Relaxed structures from a DFT study of Mo(CO)6 adsorbed on Mo(110) precovered with 4.6 H per nm²

They can include metastable forms and reference structures, such as a clean host or a free molecule. Learned potentials proposed many of the starting structures, and made any amorphous part.

A slab (C6H8Mo101O6), relaxed in rev-vdW-DF2 with the first 50 atoms held:
121
Lattice="13.6343 0 0 -4.5448 12.8545 0 0 0 25" pbc="T T F"
Mo 0 0 6
Mo 2.727 0 6
Mo 5.454 0 6
Mo 8.181 0 6
Mo 10.907 0 6
Mo -0.909 2.571 6
Mo 1.818 2.571 6
Mo 4.545 2.571 6
Mo 7.272 2.571 6
Mo 9.998 2.571 6
Mo -1.818 5.142 6
Mo 0.909 5.142 6
Mo 3.636 5.142 6
Mo 6.363 5.142 6
Mo 9.089 5.142 6
Mo -2.727 7.713 6
Mo 0 7.713 6
Mo 2.727 7.713 6
Mo 5.454 7.713 6
Mo 8.181 7.713 6
Mo -3.636 10.284 6
Mo -0.909 10.284 6
Mo 1.818 10.284 6
Mo 4.545 10.284 6
Mo 7.272 10.284 6
Mo 0.909 1.286 8.226
Mo 3.636 1.286 8.226
Mo 6.363 1.286 8.226
Mo 9.089 1.286 8.226
Mo 11.816 1.286 8.226
Mo 0 3.856 8.226
Mo 2.727 3.856 8.226
Mo 5.454 3.856 8.226
Mo 8.181 3.856 8.226
Mo 10.907 3.856 8.226
Mo -0.909 6.427 8.226
Mo 1.818 6.427 8.226
Mo 4.545 6.427 8.226
Mo 7.272 6.427 8.226
Mo 9.999 6.427 8.226
Mo -1.818 8.998 8.226
Mo 0.909 8.998 8.226
Mo 3.636 8.998 8.226
Mo 6.363 8.998 8.226
Mo 9.089 8.998 8.226
Mo -2.727 11.569 8.226
Mo 0 11.569 8.226
Mo 2.727 11.569 8.226
Mo 5.454 11.569 8.226
Mo 8.181 11.569 8.226
Mo 1.787 2.545 10.423
Mo -0.902 2.554 10.443
Mo 7.251 2.583 10.443
Mo 9.095 5.142 10.445
Mo 3.651 5.18 10.422
Mo -2.722 7.711 10.444
Mo 2.746 7.71 10.437
Mo 5.482 7.749 10.417
Mo 8.193 7.713 10.449
Mo -3.627 10.276 10.447
Mo -0.902 10.271 10.443
Mo 4.539 10.294 10.446
Mo 9.064 12.823 10.418
Mo 6.355 12.851 10.442
Mo 2.733 -0.001 10.466
Mo 5.439 0.022 10.459
Mo 8.161 0.02 10.469
Mo 4.547 2.57 10.48
Mo 9.994 2.563 10.471
Mo -1.797 5.103 10.472
Mo 0.92 5.136 10.536
Mo 6.368 5.136 10.466
Mo 0.044 7.699 10.466
Mo 1.822 10.287 10.469
Mo 7.267 10.291 10.463
Mo 2.814 3.8 12.544
Mo 0.876 1.224 12.572
Mo 6.31 1.314 12.627
Mo 9.038 1.306 12.586
Mo 11.857 1.265 12.62
Mo 10.902 3.843 12.598
Mo 8.162 3.882 12.624
Mo 10.004 6.412 12.613
Mo -0.991 6.49 12.631
Mo 4.572 6.51 12.566
Mo 7.356 6.479 12.577
Mo -1.794 9.015 12.598
Mo 0.965 8.979 12.594
Mo 3.667 8.98 12.601
Mo 6.37 9.03 12.588
Mo -2.742 11.485 12.569
Mo 2.721 11.563 12.596
Mo 5.478 11.559 12.646
Mo 8.164 11.567 12.588
Mo 3.608 1.197 12.719
Mo 5.553 3.913 12.716
Mo 9.117 8.98 12.658
Mo -0.003 11.548 12.663
Mo 1.845 6.407 12.833
Mo 0.038 3.815 12.855
H 10.351 0.389 13.694
H 9.623 4.735 13.734
H 7.639 8.125 13.739
H -0.298 9.888 13.743
H 4.007 10.675 13.724
H 9.436 10.654 13.734
H 4.952 0.325 13.803
H 12.125 2.932 13.784
C 1.695 2.678 14.017
C 3.509 5.234 13.993
C 0.177 5.653 14.247
O 2.051 1.415 14.346
O 4.826 5.296 14.314
O -0.799 6.343 14.725
Mo 1.799 4.539 15.1
C 3.213 3.534 16.205
C 2.105 6.174 16.314
C 0.365 3.79 16.372
O 4 2.97 16.823
O 2.304 7.085 16.985
O -0.438 3.355 17.068

A slab (C6H8Mo101O6), relaxed in rev-vdW-DF2 with the first 50 atoms held:
121
Lattice="13.6343 0 0 -4.5448 12.8545 0 0 0 25" pbc="T T F"
Mo 0 0 6
Mo 2.727 0 6
Mo 5.454 0 6
Mo 8.181 0 6
Mo 10.907 0 6
Mo -0.909 2.571 6
Mo 1.818 2.571 6
Mo 4.545 2.571 6
Mo 7.272 2.571 6
Mo 9.998 2.571 6
Mo -1.818 5.142 6
Mo 0.909 5.142 6
Mo 3.636 5.142 6
Mo 6.363 5.142 6
Mo 9.089 5.142 6
Mo -2.727 7.713 6
Mo 0 7.713 6
Mo 2.727 7.713 6
Mo 5.454 7.713 6
Mo 8.181 7.713 6
Mo -3.636 10.284 6
Mo -0.909 10.284 6
Mo 1.818 10.284 6
Mo 4.545 10.284 6
Mo 7.272 10.284 6
Mo 0.909 1.286 8.226
Mo 3.636 1.286 8.226
Mo 6.363 1.286 8.226
Mo 9.089 1.286 8.226
Mo 11.816 1.286 8.226
Mo 0 3.856 8.226
Mo 2.727 3.856 8.226
Mo 5.454 3.856 8.226
Mo 8.181 3.856 8.226
Mo 10.907 3.856 8.226
Mo -0.909 6.427 8.226
Mo 1.818 6.427 8.226
Mo 4.545 6.427 8.226
Mo 7.272 6.427 8.226
Mo 9.999 6.427 8.226
Mo -1.818 8.998 8.226
Mo 0.909 8.998 8.226
Mo 3.636 8.998 8.226
Mo 6.363 8.998 8.226
Mo 9.089 8.998 8.226
Mo -2.727 11.569 8.226
Mo 0 11.569 8.226
Mo 2.727 11.569 8.226
Mo 5.454 11.569 8.226
Mo 8.181 11.569 8.226
Mo 1.787 2.547 10.42
Mo 12.729 2.547 10.447
Mo 9.098 5.14 10.449
Mo 3.647 5.181 10.425
Mo -2.718 7.699 10.441
Mo 2.743 7.72 10.45
Mo 5.475 7.738 10.411
Mo -3.637 10.285 10.446
Mo -0.908 10.281 10.446
Mo 9.068 12.825 10.411
Mo 5.453 0.015 10.465
Mo 8.174 0.008 10.455
Mo 4.548 2.572 10.477
Mo 7.25 2.574 10.462
Mo 10.007 2.569 10.456
Mo -1.793 5.108 10.473
Mo 0.916 5.136 10.531
Mo 6.362 5.148 10.454
Mo 0.031 7.702 10.465
Mo 8.19 7.716 10.453
Mo 1.819 10.286 10.456
Mo 4.543 10.299 10.457
Mo 7.266 10.29 10.457
Mo -1.825 12.849 10.457
Mo 6.348 12.851 10.452
Mo 0.878 1.214 12.565
Mo 6.334 1.307 12.62
Mo 9.104 1.286 12.603
Mo 11.842 1.275 12.604
Mo 2.801 3.806 12.551
Mo 10.911 3.832 12.591
Mo 8.17 3.876 12.607
Mo 9.995 6.415 12.636
Mo 4.595 6.485 12.57
Mo 7.31 6.493 12.579
Mo -1.796 9.009 12.61
Mo 0.935 9.008 12.572
Mo 3.651 8.975 12.61
Mo 6.345 9.017 12.596
Mo 9.091 8.984 12.608
Mo -2.752 11.501 12.571
Mo 8.185 11.549 12.597
Mo -0.004 11.565 12.623
Mo 2.704 11.563 12.618
Mo 5.441 11.578 12.595
Mo 3.625 1.211 12.724
Mo 5.546 3.912 12.74
Mo -1.009 6.511 12.658
Mo 0.054 3.85 12.858
Mo 1.833 6.372 12.851
H 7.651 0.373 13.7
H 9.633 4.733 13.717
H -1.437 10.652 13.734
H 6.729 10.663 13.719
H 5.073 2.207 13.761
H 12.15 2.93 13.772
H 8.766 7.358 13.774
H 2.184 8.133 13.763
C 1.686 2.678 14.017
C 3.494 5.221 14.015
O 2.055 1.409 14.328
O 4.811 5.303 14.332
C 0.178 5.657 14.261
O -0.805 6.344 14.738
Mo 1.789 4.519 15.125
C 3.191 3.51 16.235
C 0.348 3.749 16.376
C 2.068 6.143 16.358
O 3.972 2.941 16.857
O 2.247 7.062 17.023
O -0.461 3.298 17.055

A slab (C6H8Mo101O6), relaxed in rev-vdW-DF2 with the first 50 atoms held:
121
Lattice="13.6343 0 0 -4.5448 12.8545 0 0 0 25" pbc="T T F"
Mo 0 0 6
Mo 2.727 0 6
Mo 5.454 0 6
Mo 8.181 0 6
Mo 10.907 0 6
Mo -0.909 2.571 6
Mo 1.818 2.571 6
Mo 4.545 2.571 6
Mo 7.272 2.571 6
Mo 9.998 2.571 6
Mo -1.818 5.142 6
Mo 0.909 5.142 6
Mo 3.636 5.142 6
Mo 6.363 5.142 6
Mo 9.089 5.142 6
Mo -2.727 7.713 6
Mo 0 7.713 6
Mo 2.727 7.713 6
Mo 5.454 7.713 6
Mo 8.181 7.713 6
Mo -3.636 10.284 6
Mo -0.909 10.284 6
Mo 1.818 10.284 6
Mo 4.545 10.284 6
Mo 7.272 10.284 6
Mo 0.909 1.286 8.226
Mo 3.636 1.286 8.226
Mo 6.363 1.286 8.226
Mo 9.089 1.286 8.226
Mo 11.816 1.286 8.226
Mo 0 3.856 8.226
Mo 2.727 3.856 8.226
Mo 5.454 3.856 8.226
Mo 8.181 3.856 8.226
Mo 10.907 3.856 8.226
Mo -0.909 6.427 8.226
Mo 1.818 6.427 8.226
Mo 4.545 6.427 8.226
Mo 7.272 6.427 8.226
Mo 9.999 6.427 8.226
Mo -1.818 8.998 8.226
Mo 0.909 8.998 8.226
Mo 3.636 8.998 8.226
Mo 6.363 8.998 8.226
Mo 9.089 8.998 8.226
Mo -2.727 11.569 8.226
Mo 0 11.569 8.226
Mo 2.727 11.569 8.226
Mo 5.454 11.569 8.226
Mo 8.181 11.569 8.226
Mo 1.789 2.543 10.424
Mo -0.902 2.555 10.443
Mo 7.25 2.58 10.444
Mo 9.092 5.135 10.438
Mo 3.65 5.179 10.422
Mo -2.72 7.707 10.443
Mo 2.745 7.709 10.442
Mo 5.482 7.746 10.415
Mo -0.897 10.273 10.438
Mo 9.062 12.825 10.414
Mo 6.355 12.852 10.445
Mo 5.439 0.021 10.46
Mo 8.162 0.018 10.47
Mo 4.548 2.567 10.48
Mo 9.995 2.563 10.472
Mo -1.801 5.102 10.47
Mo 0.92 5.135 10.532
Mo 6.37 5.143 10.468
Mo 0.043 7.702 10.464
Mo 8.194 7.717 10.452
Mo 1.823 10.285 10.469
Mo 4.54 10.291 10.45
Mo 7.267 10.292 10.457
Mo 9.999 10.274 10.456
Mo -1.813 12.851 10.464
Mo 2.814 3.796 12.545
Mo 0.874 1.227 12.574
Mo 6.308 1.316 12.635
Mo 9.04 1.304 12.588
Mo 11.859 1.267 12.618
Mo 8.16 3.88 12.612
Mo 10.896 3.856 12.601
Mo 9.996 6.425 12.634
Mo -0.961 6.469 12.616
Mo 4.573 6.503 12.574
Mo 7.329 6.491 12.551
Mo -1.781 9.004 12.617
Mo 0.962 8.976 12.6
Mo 3.66 8.977 12.602
Mo 6.395 9.011 12.573
Mo -2.742 11.498 12.563
Mo 2.722 11.565 12.594
Mo 5.482 11.555 12.643
Mo 8.168 11.559 12.593
Mo 3.614 1.195 12.721
Mo 5.549 3.905 12.723
Mo 9.104 8.995 12.652
Mo -0.007 11.536 12.654
Mo 0.036 3.813 12.848
Mo 1.859 6.403 12.833
H 10.357 0.384 13.691
H 9.612 4.745 13.736
H 4.01 10.668 13.717
H 9.428 10.664 13.739
H 4.963 0.314 13.795
H 12.127 2.934 13.777
H 10.367 8.086 13.757
H -0.302 9.877 13.754
C 1.71 2.668 14.015
C 3.497 5.237 14.002
O 2.058 1.405 14.347
O 4.818 5.287 14.318
C 0.165 5.639 14.256
O -0.808 6.338 14.722
Mo 1.789 4.528 15.103
C 3.219 3.55 16.214
C 2.035 6.158 16.338
C 0.365 3.72 16.351
O 4.016 3.006 16.837
O -0.429 3.242 17.029
O 2.19 7.069 17.02

A slab (C6H8Mo101O6), relaxed in rev-vdW-DF2 with the first 50 atoms held:
121
Lattice="13.6343 0 0 -4.5448 12.8545 0 0 0 25" pbc="T T F"
Mo 0 0 6
Mo 2.727 0 6
Mo 5.454 0 6
Mo 8.181 0 6
Mo 10.907 0 6
Mo -0.909 2.571 6
Mo 1.818 2.571 6
Mo 4.545 2.571 6
Mo 7.272 2.571 6
Mo 9.998 2.571 6
Mo -1.818 5.142 6
Mo 0.909 5.142 6
Mo 3.636 5.142 6
Mo 6.363 5.142 6
Mo 9.089 5.142 6
Mo -2.727 7.713 6
Mo 0 7.713 6
Mo 2.727 7.713 6
Mo 5.454 7.713 6
Mo 8.181 7.713 6
Mo -3.636 10.284 6
Mo -0.909 10.284 6
Mo 1.818 10.284 6
Mo 4.545 10.284 6
Mo 7.272 10.284 6
Mo 0.909 1.286 8.226
Mo 3.636 1.286 8.226
Mo 6.363 1.286 8.226
Mo 9.089 1.286 8.226
Mo 11.816 1.286 8.226
Mo 0 3.856 8.226
Mo 2.727 3.856 8.226
Mo 5.454 3.856 8.226
Mo 8.181 3.856 8.226
Mo 10.907 3.856 8.226
Mo -0.909 6.427 8.226
Mo 1.818 6.427 8.226
Mo 4.545 6.427 8.226
Mo 7.272 6.427 8.226
Mo 9.999 6.427 8.226
Mo -1.818 8.998 8.226
Mo 0.909 8.998 8.226
Mo 3.636 8.998 8.226
Mo 6.363 8.998 8.226
Mo 9.089 8.998 8.226
Mo -2.727 11.569 8.226
Mo 0 11.569 8.226
Mo 2.727 11.569 8.226
Mo 5.454 11.569 8.226
Mo 8.181 11.569 8.226
Mo 0.02 0.029 10.411
Mo 2.725 0 10.447
Mo 10.93 0.005 10.448
Mo -0.911 2.588 10.45
Mo 7.276 2.565 10.45
Mo 3.622 5.112 10.406
Mo 2.727 7.693 10.449
Mo 5.421 7.688 10.423
Mo -0.904 10.283 10.45
Mo 7.284 10.32 10.419
Mo 0.923 12.85 10.443
Mo 1.81 2.572 10.454
Mo 4.544 2.561 10.453
Mo 10.003 2.565 10.456
Mo 0.894 5.144 10.463
Mo 6.355 5.141 10.456
Mo 11.798 5.143 10.451
Mo 9.077 5.163 10.461
Mo 0 7.709 10.458
Mo 8.178 7.71 10.479
Mo 10.891 7.704 10.465
Mo -3.632 10.291 10.457
Mo 1.84 10.264 10.457
Mo 4.546 10.277 10.534
Mo 3.676 12.845 10.475
Mo 6.426 8.956 12.547
Mo 0.93 1.282 12.596
Mo 3.649 1.288 12.611
Mo 6.373 1.296 12.633
Mo 9.111 1.295 12.596
Mo 11.832 1.266 12.599
Mo 5.397 3.802 12.579
Mo -0.011 3.854 12.599
Mo 2.697 3.854 12.591
Mo 8.156 3.865 12.603
Mo 10.917 3.859 12.593
Mo 1.843 6.409 12.605
Mo 4.481 6.373 12.571
Mo -0.913 6.462 12.647
Mo 9.972 6.451 12.625
Mo 0.927 8.949 12.587
Mo -1.852 9.024 12.623
Mo -0.008 11.537 12.604
Mo -2.682 11.623 12.573
Mo 8.233 11.617 12.567
Mo 7.244 6.323 12.738
Mo 9.148 9.036 12.731
Mo 2.614 11.626 12.651
Mo 3.675 9.002 12.815
Mo 5.486 11.547 12.859
H 7.834 2.201 13.717
H 1.282 2.947 13.721
H 11.288 5.534 13.717
H 0.554 7.32 13.742
H -1.442 10.661 13.734
H 10.372 0.446 13.786
H 5.074 2.13 13.774
H 8.691 7.34 13.758
C 5.307 7.821 14
C 7.105 10.385 14.018
O 5.691 6.558 14.32
O 8.424 10.448 14.335
C 3.806 10.809 14.259
O 2.836 11.512 14.735
Mo 5.398 9.657 15.113
C 6.815 8.664 16.226
C 3.954 8.826 16.322
C 5.633 11.259 16.386
O 7.607 8.116 16.852
O 3.15 8.337 16.981
O 5.782 12.162 17.079

A slab (C6H8Mo101O6), relaxed in rev-vdW-DF2 with the first 50 atoms held:
121
Lattice="13.6343 0 0 -4.5448 12.8545 0 0 0 25" pbc="T T F"
Mo 0 0 6
Mo 2.727 0 6
Mo 5.454 0 6
Mo 8.181 0 6
Mo 10.907 0 6
Mo -0.909 2.571 6
Mo 1.818 2.571 6
Mo 4.545 2.571 6
Mo 7.272 2.571 6
Mo 9.998 2.571 6
Mo -1.818 5.142 6
Mo 0.909 5.142 6
Mo 3.636 5.142 6
Mo 6.363 5.142 6
Mo 9.089 5.142 6
Mo -2.727 7.713 6
Mo 0 7.713 6
Mo 2.727 7.713 6
Mo 5.454 7.713 6
Mo 8.181 7.713 6
Mo -3.636 10.284 6
Mo -0.909 10.284 6
Mo 1.818 10.284 6
Mo 4.545 10.284 6
Mo 7.272 10.284 6
Mo 0.909 1.286 8.226
Mo 3.636 1.286 8.226
Mo 6.363 1.286 8.226
Mo 9.089 1.286 8.226
Mo 11.816 1.286 8.226
Mo 0 3.856 8.226
Mo 2.727 3.856 8.226
Mo 5.454 3.856 8.226
Mo 8.181 3.856 8.226
Mo 10.907 3.856 8.226
Mo -0.909 6.427 8.226
Mo 1.818 6.427 8.226
Mo 4.545 6.427 8.226
Mo 7.272 6.427 8.226
Mo 9.999 6.427 8.226
Mo -1.818 8.998 8.226
Mo 0.909 8.998 8.226
Mo 3.636 8.998 8.226
Mo 6.363 8.998 8.226
Mo 9.089 8.998 8.226
Mo -2.727 11.569 8.226
Mo 0 11.569 8.226
Mo 2.727 11.569 8.226
Mo 5.454 11.569 8.226
Mo 8.181 11.569 8.226
Mo 4.523 2.541 10.428
Mo 7.262 2.548 10.431
Mo 1.809 2.564 10.443
Mo -1.797 5.179 10.382
Mo 0.017 7.723 10.44
Mo 8.223 7.747 10.415
Mo -2.716 7.75 10.431
Mo 1.819 10.281 10.449
Mo 3.616 12.837 10.422
Mo 2.708 0 10.465
Mo 10.887 0.016 10.496
Mo 13.614 0.017 10.466
Mo 9.98 2.566 10.458
Mo 12.696 2.592 10.484
Mo 0.923 5.137 10.459
Mo 3.664 5.126 10.482
Mo 6.365 5.123 10.464
Mo 9.093 5.136 10.461
Mo 2.753 7.698 10.474
Mo 5.489 7.678 10.481
Mo -3.637 10.317 10.459
Mo -0.903 10.285 10.465
Mo 4.549 10.274 10.459
Mo 7.291 10.275 10.459
Mo 0.904 12.839 10.453
Mo 6.362 1.216 12.583
Mo 3.604 1.273 12.589
Mo 2.708 3.795 12.61
Mo 5.463 3.752 12.62
Mo -0.029 3.891 12.595
Mo 10.957 3.965 12.62
Mo 1.835 6.428 12.62
Mo 10.128 6.442 12.585
Mo -0.857 6.459 12.584
Mo 7.394 6.506 12.63
Mo -1.778 9.034 12.567
Mo 0.966 8.986 12.634
Mo 3.633 8.964 12.61
Mo 6.387 8.969 12.629
Mo 2.745 11.521 12.576
Mo 5.408 11.549 12.575
Mo -2.745 11.599 12.607
Mo 0.88 1.255 12.658
Mo 9.026 1.261 12.671
Mo 11.752 1.289 12.718
Mo 8.133 3.76 12.694
Mo 9.078 9.03 12.702
Mo 0.021 11.54 12.668
Mo 8.181 11.583 12.662
Mo 4.558 6.354 12.773
H 4.897 0.361 13.722
H 1.246 2.937 13.715
H 0.551 7.335 13.747
H -1.451 10.668 13.731
H 6.718 10.669 13.711
H 13.067 0.381 13.805
H 3.016 5.459 13.759
H 4.923 8.079 13.755
C 6.767 5.027 13.942
C 9.79 2.989 13.963
C 9.205 7.262 14.268
O 10.141 1.758 14.417
O 5.475 4.979 14.359
O 9.19 8.421 14.783
Mo 8.841 5.139 14.919
C 10.603 5.307 15.928
C 8.271 3.613 16.135
C 7.819 6.315 16.184
O 11.578 5.419 16.53
O 7.925 2.765 16.83
O 7.223 6.993 16.897
